Relaxed structures from a DFT study of MeSO3H adsorbed on Si(100)-(2×1), with one H on each dimer atom

They can include metastable forms and reference structures, such as a clean host or a free molecule. Learned potentials proposed many of the starting structures, and made any amorphous part.

A slab (CH28O3SSi56), relaxed in r2SCAN+rVV10 with the first 32 atoms held:
89
Lattice="10.8715 0 0 0 10.8715 0 0 0 31" pbc="T T F"
H 0.806 0.806 5.006
H 6.239 0.804 5
H 1.912 1.912 5.006
H 7.35 1.914 5
H 3.524 3.524 5.006
H 8.957 3.522 5
H 4.63 4.63 5.006
H 10.068 4.632 5
H 0.804 6.239 5
H 6.242 6.242 5.006
H 7.348 7.348 5.006
H 1.914 7.35 5
H 3.522 8.957 5
H 8.959 8.959 5.006
H 4.632 10.068 5
H 10.066 10.066 5.006
Si 0 0 5.928
Si 5.436 0 5.928
Si 2.718 2.718 5.928
Si 8.154 2.718 5.928
Si 0 5.436 5.928
Si 5.436 5.436 5.928
Si 2.718 8.154 5.928
Si 8.154 8.154 5.928
Si 4.077 1.359 7.287
Si 9.513 1.359 7.287
Si 1.359 4.077 7.287
Si 6.795 4.077 7.287
Si 4.077 6.795 7.287
Si 9.513 6.795 7.287
Si 1.359 9.513 7.287
Si 6.795 9.513 7.287
Si 8.132 0.023 8.643
Si 5.459 2.696 8.644
Si 10.849 2.74 8.643
Si 8.175 5.414 8.643
Si 2.696 5.46 8.644
Si 0.026 8.131 8.644
Si 5.41 8.177 8.644
Si 2.741 10.846 8.644
Si 1.357 1.355 9.917
Si 4.079 4.08 9.919
Si 6.79 6.794 9.918
Si 9.517 9.515 9.916
Si 6.792 1.357 10.082
Si 9.513 4.078 10.08
Si 1.367 6.802 10.086
Si 4.072 9.508 10.088
Si 2.721 2.713 11.226
Si 5.43 5.442 11.243
Si 8.154 8.155 11.224
Si 0.006 10.866 11.24
Si 8.154 2.717 11.477
Si 0.002 5.443 11.474
Si 2.717 8.157 11.506
Si 5.432 10.867 11.482
Si 9.586 1.284 12.718
Si 3.995 1.428 12.724
Si 1.429 3.997 12.708
Si 6.724 4.151 12.718
Si 9.438 6.874 12.713
Si 6.87 9.433 12.716
Si 4.16 6.731 12.752
Si 1.284 9.593 12.75
Si 0.501 2.218 13.934
Si 4.942 3.208 13.935
Si 3.237 4.903 13.911
Si 7.66 5.937 13.934
Si 10.348 8.667 13.937
Si 8.65 10.37 13.934
Si 2.204 0.52 13.957
Si 5.969 7.644 13.952
H 0.121 2.611 15.325
H 5.303 2.846 15.338
H 2.819 5.202 15.326
H 8.047 5.557 15.326
H 10.674 8.281 15.34
H 8.272 10.745 15.33
H 2.578 0.194 15.362
H 5.65 8.027 15.354
O 2.7 8.178 15.361
H 3.454 6.202 16.5
S 3.055 8.263 16.753
O 3.684 6.865 17.183
O 3.942 9.275 17.221
H 0.937 7.485 17.436
H 1.092 9.264 17.5
C 1.579 8.315 17.72
H 1.859 8.261 18.769

A slab (CH28O3SSi56), relaxed in r2SCAN+rVV10 with the first 32 atoms held:
89
Lattice="10.8715 0 0 0 10.8715 0 0 0 31" pbc="T T F"
H 0.806 0.806 5.006
H 6.239 0.804 5
H 1.912 1.912 5.006
H 7.35 1.914 5
H 3.524 3.524 5.006
H 8.957 3.522 5
H 4.63 4.63 5.006
H 10.068 4.632 5
H 0.804 6.239 5
H 6.242 6.242 5.006
H 7.348 7.348 5.006
H 1.914 7.35 5
H 3.522 8.957 5
H 8.959 8.959 5.006
H 4.632 10.068 5
H 10.066 10.066 5.006
Si 0 0 5.928
Si 5.436 0 5.928
Si 2.718 2.718 5.928
Si 8.154 2.718 5.928
Si 0 5.436 5.928
Si 5.436 5.436 5.928
Si 2.718 8.154 5.928
Si 8.154 8.154 5.928
Si 4.077 1.359 7.287
Si 9.513 1.359 7.287
Si 1.359 4.077 7.287
Si 6.795 4.077 7.287
Si 4.077 6.795 7.287
Si 9.513 6.795 7.287
Si 1.359 9.513 7.287
Si 6.795 9.513 7.287
Si 8.131 0.025 8.644
Si 5.462 2.695 8.643
Si 10.847 2.741 8.644
Si 8.177 5.411 8.644
Si 2.696 5.459 8.643
Si 0.022 8.132 8.643
Si 5.413 8.177 8.643
Si 2.739 10.85 8.644
Si 1.354 1.357 9.919
Si 4.08 4.078 9.915
Si 6.794 6.793 9.917
Si 9.516 9.518 9.918
Si 6.802 1.366 10.086
Si 9.507 4.071 10.087
Si 1.357 6.794 10.08
Si 4.078 9.515 10.082
Si 10.863 0.008 11.245
Si 2.718 2.719 11.223
Si 5.441 5.431 11.238
Si 8.152 8.158 11.226
Si 5.441 0.006 11.478
Si 8.159 2.714 11.506
Si 10.87 5.431 11.478
Si 2.714 8.156 11.477
Si 4.001 1.437 12.713
Si 1.433 3.995 12.716
Si 6.714 4.145 12.745
Si 4.146 6.721 12.715
Si 9.444 6.878 12.713
Si 6.879 9.449 12.718
Si 1.283 9.588 12.722
Si 9.59 1.283 12.759
Si 2.222 0.502 13.936
Si 4.908 3.229 13.941
Si 3.212 4.935 13.933
Si 7.627 5.973 13.907
Si 5.927 7.67 13.925
Si 10.366 8.659 13.943
Si 0.527 2.205 13.951
Si 8.662 10.357 13.963
H 2.611 0.125 15.328
H 5.237 2.845 15.343
H 2.834 5.312 15.328
H 7.981 5.676 15.338
H 5.566 8.03 15.33
H 10.746 8.261 15.332
H 0.215 2.591 15.353
O 8.115 2.721 15.384
H 8.275 10.684 15.363
H 9.078 4.779 16.294
S 8.482 2.808 16.77
O 9.346 4.132 16.975
H 6.537 4.03 17.294
O 9.211 1.76 17.403
H 6.39 2.287 17.654
C 7.035 3.161 17.72
H 7.338 3.34 18.749

A slab (CH28O3SSi56), relaxed in r2SCAN+rVV10 with the first 32 atoms held:
89
Lattice="10.8715 0 0 0 10.8715 0 0 0 31" pbc="T T F"
H 0.806 0.806 5.006
H 6.239 0.804 5
H 1.912 1.912 5.006
H 7.35 1.914 5
H 3.524 3.524 5.006
H 8.957 3.522 5
H 4.63 4.63 5.006
H 10.068 4.632 5
H 0.804 6.239 5
H 6.242 6.242 5.006
H 7.348 7.348 5.006
H 1.914 7.35 5
H 3.522 8.957 5
H 8.959 8.959 5.006
H 4.632 10.068 5
H 10.066 10.066 5.006
Si 0 0 5.928
Si 5.436 0 5.928
Si 2.718 2.718 5.928
Si 8.154 2.718 5.928
Si 0 5.436 5.928
Si 5.436 5.436 5.928
Si 2.718 8.154 5.928
Si 8.154 8.154 5.928
Si 4.077 1.359 7.287
Si 9.513 1.359 7.287
Si 1.359 4.077 7.287
Si 6.795 4.077 7.287
Si 4.077 6.795 7.287
Si 9.513 6.795 7.287
Si 1.359 9.513 7.287
Si 6.795 9.513 7.287
Si 8.132 0.021 8.644
Si 5.458 2.695 8.643
Si 10.848 2.744 8.643
Si 8.178 5.413 8.644
Si 2.693 5.459 8.644
Si 0.023 8.129 8.644
Si 5.415 8.176 8.643
Si 2.741 10.85 8.643
Si 1.36 1.363 9.915
Si 4.074 4.076 9.917
Si 6.8 6.798 9.919
Si 9.51 9.507 9.919
Si 6.797 1.36 10.082
Si 9.518 4.084 10.087
Si 1.353 6.788 10.087
Si 4.076 9.511 10.08
Si 0 0.001 11.223
Si 2.713 2.723 11.239
Si 5.438 5.435 11.226
Si 8.162 8.145 11.246
Si 8.159 2.723 11.478
Si 10.867 5.441 11.506
Si 2.712 8.152 11.477
Si 5.438 10.868 11.478
Si 9.589 1.282 12.714
Si 4.002 1.428 12.715
Si 1.426 3.996 12.745
Si 6.729 4.161 12.717
Si 4.158 6.726 12.714
Si 6.87 9.437 12.723
Si 1.277 9.586 12.713
Si 9.436 6.872 12.761
Si 2.217 0.493 13.932
Si 0.512 2.189 13.941
Si 4.95 3.21 13.926
Si 3.253 4.911 13.909
Si 5.94 7.649 13.943
Si 8.657 10.374 13.937
Si 7.636 5.944 13.962
Si 10.362 8.68 13.951
H 2.593 0.114 15.327
H 0.129 2.518 15.344
H 5.311 2.849 15.33
H 2.952 5.265 15.34
H 5.542 8.028 15.332
H 8.28 10.764 15.329
O 10.843 5.386 15.381
H 7.957 5.554 15.363
H 10.755 8.368 15.351
H 2.027 6.256 16.35
S 0.015 5.762 16.768
O 1.381 6.542 17.025
O 9.857 6.561 17.344
H 1.082 3.749 17.373
H 10.188 3.719 17.638
C 0.226 4.308 17.746
H 0.368 4.61 18.781

A slab (CH28O3SSi56), relaxed in r2SCAN+rVV10 with the first 32 atoms held:
89
Lattice="10.8715 0 0 0 10.8715 0 0 0 31" pbc="T T F"
H 0.806 0.806 5.006
H 6.239 0.804 5
H 1.912 1.912 5.006
H 7.35 1.914 5
H 3.524 3.524 5.006
H 8.957 3.522 5
H 4.63 4.63 5.006
H 10.068 4.632 5
H 0.804 6.239 5
H 6.242 6.242 5.006
H 7.348 7.348 5.006
H 1.914 7.35 5
H 3.522 8.957 5
H 8.959 8.959 5.006
H 4.632 10.068 5
H 10.066 10.066 5.006
Si 0 0 5.928
Si 5.436 0 5.928
Si 2.718 2.718 5.928
Si 8.154 2.718 5.928
Si 0 5.436 5.928
Si 5.436 5.436 5.928
Si 2.718 8.154 5.928
Si 8.154 8.154 5.928
Si 4.077 1.359 7.287
Si 9.513 1.359 7.287
Si 1.359 4.077 7.287
Si 6.795 4.077 7.287
Si 4.077 6.795 7.287
Si 9.513 6.795 7.287
Si 1.359 9.513 7.287
Si 6.795 9.513 7.287
Si 8.131 0.023 8.644
Si 5.457 2.696 8.644
Si 10.849 2.743 8.644
Si 8.18 5.413 8.643
Si 2.693 5.459 8.644
Si 0.023 8.129 8.644
Si 5.414 8.177 8.643
Si 2.74 10.85 8.643
Si 1.362 1.364 9.919
Si 4.072 4.074 9.919
Si 6.799 6.796 9.915
Si 9.512 9.51 9.917
Si 6.796 1.361 10.082
Si 9.52 4.083 10.087
Si 1.353 6.789 10.087
Si 4.075 9.512 10.08
Si 10.87 0.003 11.226
Si 2.71 2.726 11.246
Si 5.436 5.436 11.223
Si 8.159 8.149 11.239
Si 5.432 0.002 11.478
Si 8.158 2.723 11.478
Si 0.005 5.431 11.506
Si 2.716 8.148 11.478
Si 9.597 1.293 12.717
Si 4.001 1.434 12.722
Si 6.718 4.154 12.713
Si 4.151 6.712 12.714
Si 9.432 6.862 12.745
Si 6.864 9.438 12.715
Si 1.29 9.594 12.714
Si 1.436 4 12.76
Si 2.213 0.504 13.943
Si 4.939 3.221 13.937
Si 7.625 5.947 13.941
Si 5.93 7.652 13.932
Si 10.346 8.689 13.909
Si 8.646 10.386 13.926
Si 0.508 2.201 13.962
Si 3.244 4.925 13.951
H 2.592 0.107 15.332
H 5.329 2.843 15.328
H 7.954 5.564 15.343
H 5.55 8.029 15.328
H 10.701 8.388 15.339
H 8.285 10.747 15.33
H 0.119 2.523 15.363
H 2.932 5.316 15.352
O 10.825 5.413 15.383
H 0.846 7.468 16.339
S 0.327 5.466 16.77
O 1.128 6.822 17.015
O 1.11 4.431 17.358
H 9.201 6.57 17.357
H 9.143 4.808 17.643
C 9.746 5.71 17.742
H 10.048 5.859 18.776
